Relaxed surfaces of ZnHg2S3 (Cc)

Miller indices refer to the conventional cell with roughly a = 7.0 Å, b = 12.2 Å, c = 7.0 Å, beta = 109.5°. A slab's termination, or an adsorbate's site, needn't be the most stable one. Unless it was free, the lattice is the bulk crystal's, which may come from another functional.

A (010) slab (8 Hg, 12 S and 4 Zn atoms), relaxed in r2SCAN with the first 8 atoms held:
24
Lattice="6.9883 0 0 2.2814 6.63 0 0 0 24.5169" pbc="T T F"
S 4.713 5.848 11.006
Hg 9.261 6.61 11.087
S 7.067 2.533 11.333
Hg 4.626 3.295 11.252
Hg 3.488 0.022 13.193
S 8.137 5.659 13.184
Zn 8.122 3.327 13.256
S 3.366 2.58 13.364
S 7.04 2.321 6.921
S 4.539 5.991 7.149
Hg 5.037 3.623 7.481
Zn 0.205 0.188 7.665
Zn 3.45 0.026 9.037
S 7.951 5.82 9.007
Hg 1.136 3.212 9.054
S 3.523 2.345 9.153
S 6.838 2.554 15.077
S 4.57 5.641 15.224
Zn 4.595 3.297 15.276
Hg 9.173 6.622 15.391
Hg 3.778 0.196 16.823
Hg 1.424 3.542 16.762
S 3.66 2.615 17.282
S 8.2 5.863 17.605

A (010) slab (8 Hg, 12 S and 4 Zn atoms), relaxed in r2SCAN:
24
Lattice="6.9883 0 0 2.2814 6.63 0 0 0 24.6426" pbc="T T F"
S 6.759 2.537 6.957
S 4.649 5.612 7.067
Hg 0.303 0.221 7.635
Zn 4.839 3.454 7.749
Hg 8.053 3.323 8.964
S 3.464 2.489 9.238
Hg 5.719 6.549 9.159
S 8.144 5.806 9.477
S 6.936 2.297 11.177
S 4.473 5.87 11.389
Zn 9.213 6.602 11.426
Hg 4.619 3.323 11.491
Hg 8.113 3.323 13.152
Zn 5.719 6.602 13.216
S 7.967 5.87 13.254
S 3.442 2.297 13.466
S 4.65 5.806 15.165
S 6.958 2.489 15.404
Hg 9.214 6.549 15.483
Hg 4.559 3.323 15.679
Zn 1.345 3.454 16.893
Hg 3.797 0.221 17.008
S 8.143 5.612 17.576
S 3.265 2.537 17.686

A (101) slab (24 Hg, 36 S and 12 Zn atoms), relaxed in r2SCAN with the first 24 atoms held:
72
Lattice="11.3967 0 0 0 12.2281 0 0 0 24.5755" pbc="T T F"
S 7.081 6.977 11.135
S 1.382 11.365 11.135
Zn 2.843 0.97 11.262
Hg 8.548 1.033 11.254
S 1.523 2.893 11.294
S 7.222 3.221 11.294
Hg 2.85 5.081 11.254
Zn 8.542 5.144 11.262
Hg 8.522 9.088 11.288
Hg 2.823 9.254 11.288
S 1.356 7.156 11.407
S 7.054 11.186 11.407
S 4.224 0.863 13.168
S 9.923 5.251 13.168
Hg 5.665 2.974 13.32
Hg 11.364 3.14 13.32
Hg 5.692 7.147 13.287
Zn 11.384 7.085 13.294
S 10.064 9.008 13.327
S 4.365 9.335 13.327
Hg 11.39 11.195 13.287
Zn 5.685 11.258 13.294
S 9.897 1.042 13.44
S 4.198 5.072 13.44
S 7.183 2.811 7.019
S 1.484 3.303 7.019
S 1.457 6.963 7.019
S 7.156 11.379 7.019
S 6.92 7.161 7.176
S 1.222 11.181 7.176
Hg 2.35 1.086 7.615
Hg 8.049 5.028 7.615
Zn 8.295 0.969 7.723
Zn 2.596 5.146 7.723
Hg 2.486 9.125 7.67
Hg 8.184 9.217 7.67
Hg 5.775 3.003 9.137
Hg 0.077 3.112 9.137
Hg 0.079 7.112 9.13
Hg 5.777 11.23 9.13
S 10.041 0.922 9.161
S 4.343 5.192 9.161
Zn 5.727 7.104 9.177
Zn 0.029 11.239 9.177
S 4.423 9.041 9.269
S 10.121 9.302 9.269
S 4.204 1.013 9.377
S 9.902 5.101 9.377
S 1.401 6.993 15.165
S 7.099 11.349 15.165
Zn 8.537 0.966 15.371
Hg 2.949 1.058 15.438
S 7.236 2.914 15.362
S 1.537 3.2 15.362
Zn 2.839 5.148 15.371
Hg 8.647 5.056 15.438
S 7.123 7.157 15.429
S 1.425 11.185 15.429
Hg 2.887 9.057 15.487
Hg 8.586 9.286 15.487
Zn 5.337 7.131 16.802
Zn 11.035 11.211 16.802
Hg 10.965 2.956 16.948
Hg 5.266 3.158 16.948
Hg 11.015 7.182 16.97
Hg 5.316 11.161 16.97
S 9.815 0.816 17.309
S 4.117 5.298 17.309
S 4.32 8.992 17.583
S 10.018 9.35 17.583
S 4.206 1.032 17.651
S 9.904 5.082 17.651

A (33-1) slab (24 Hg, 36 S and 12 Zn atoms), relaxed in r2SCAN with the first 24 atoms held:
72
Lattice="7.0479 0 0 0.0946 19.8246 0 0 0 24.5453" pbc="T T F"
S 4.512 2.566 11.125
Hg 2.065 3.303 11.249
Zn 6.861 16.522 11.241
S 6.945 18.875 11.15
Hg 4.478 0.011 11.251
Hg 6.755 6.608 11.263
Hg 4.382 9.924 11.333
S 4.275 12.479 11.288
Zn 2.063 13.218 11.289
S 1.959 15.572 11.305
S 2.157 5.867 11.37
S 6.831 9.171 11.393
S 1.028 12.284 13.177
S 5.738 15.799 13.152
Hg 0.838 0.016 13.291
S 5.406 5.888 13.315
Zn 3.194 6.627 13.316
S 3.091 8.981 13.333
Zn 0.945 9.931 13.268
Hg 5.704 13.244 13.278
Hg 3.291 16.537 13.277
S 0.914 2.58 13.42
Hg 5.513 3.333 13.36
S 3.383 19.1 13.397
S 2.279 15.68 6.914
S 1.871 5.861 7.032
S 4.683 12.153 7.011
S 6.689 8.924 7.129
S 4.523 2.648 7.185
S 7.001 19.158 7.179
Hg 2.59 13.322 7.583
Hg 2.277 3.505 7.712
Zn 6.978 6.764 7.743
Zn 4.793 10.008 7.716
Hg 0.179 16.743 7.656
Hg 4.687 0.233 7.755
Zn 5.586 3.286 9.142
Hg 3.197 6.552 9.066
Hg 0.844 9.897 9.112
S 5.621 5.643 9.177
S 3.309 9.107 9.153
Hg 5.609 13.161 9.156
Hg 3.208 16.425 9.174
Zn 0.905 19.81 9.192
S 0.692 2.342 9.296
S 3.108 19.015 9.278
S 1.017 12.435 9.359
S 5.686 15.736 9.366
S 2.083 5.675 15.16
S 6.847 9.191 15.18
S 4.179 2.346 15.332
Zn 2.023 3.326 15.363
Hg 4.385 9.838 15.446
S 4.427 12.439 15.365
Hg 1.975 13.235 15.419
S 2.052 15.798 15.39
S 6.677 19.15 15.372
Zn 4.442 19.803 15.387
Hg 6.731 6.638 15.459
Hg 6.644 16.617 15.491
Hg 5.792 3.491 16.835
Zn 5.767 13.502 16.834
Zn 3.563 16.708 16.794
Hg 1.354 0.315 16.919
Hg 3.468 6.811 16.891
Hg 1.192 10.316 16.996
S 3.516 18.908 17.325
S 1.039 2.705 17.369
S 0.695 12.661 17.544
S 5.437 15.646 17.476
S 5.65 5.849 17.604
S 3.271 9.167 17.636

A (22-1) slab (16 Hg, 24 S and 8 Zn atoms), relaxed in r2SCAN with the first 17 atoms held:
48
Lattice="7.0479 0 0 1.2256 13.3877 0 0 0 25.8891" pbc="T T F"
Hg 4.478 0.238 11.059
S 8.076 12.661 11.105
Zn 7.992 10.348 11.551
S 3.091 9.42 11.759
Zn 3.194 7.09 12.099
S 5.406 6.36 12.21
Hg 5.513 3.841 12.641
S 0.914 3.106 12.815
Hg 0.838 0.552 13.075
S 4.514 13.224 13.292
S 6.869 9.923 13.55
Hg 4.422 10.671 13.561
S 2.159 6.453 14.107
Hg 6.835 7.417 14.061
Zn 2.076 4.14 14.553
S 4.222 3.212 14.761
Zn 4.325 0.882 15.101
S 8.117 12.313 7.082
S 3.545 8.828 7.361
Hg 1.449 9.912 7.934
Hg 5.956 12.467 7.92
S 5.851 5.477 7.975
S 0.8 2.278 8.541
Hg 3.69 6.541 8.485
Zn 0.687 0.043 9.028
Zn 5.961 3.445 8.958
S 4.086 12.452 9.317
Hg 4.329 9.748 9.605
S 6.872 9.314 9.747
Hg 6.744 6.7 10.049
S 2.143 5.982 10.318
S 4.474 2.72 10.505
Hg 1.942 3.336 10.507
S 6.621 0.334 15.253
S 3.093 10.236 15.68
Hg 7.738 11.327 15.787
Hg 3.323 7.713 16.12
S 5.634 6.73 16.246
S 0.876 3.87 16.578
Hg 1.775 1.695 16.915
Zn 4.632 11.28 16.922
Hg 5.522 3.889 17.121
S 3.538 0.145 17.194
Zn 6.905 8.16 17.406
S 6.519 10.364 17.752
S 1.902 7.705 18.302
Hg 2.695 5.49 18.512
S 3.94 3.554 18.884
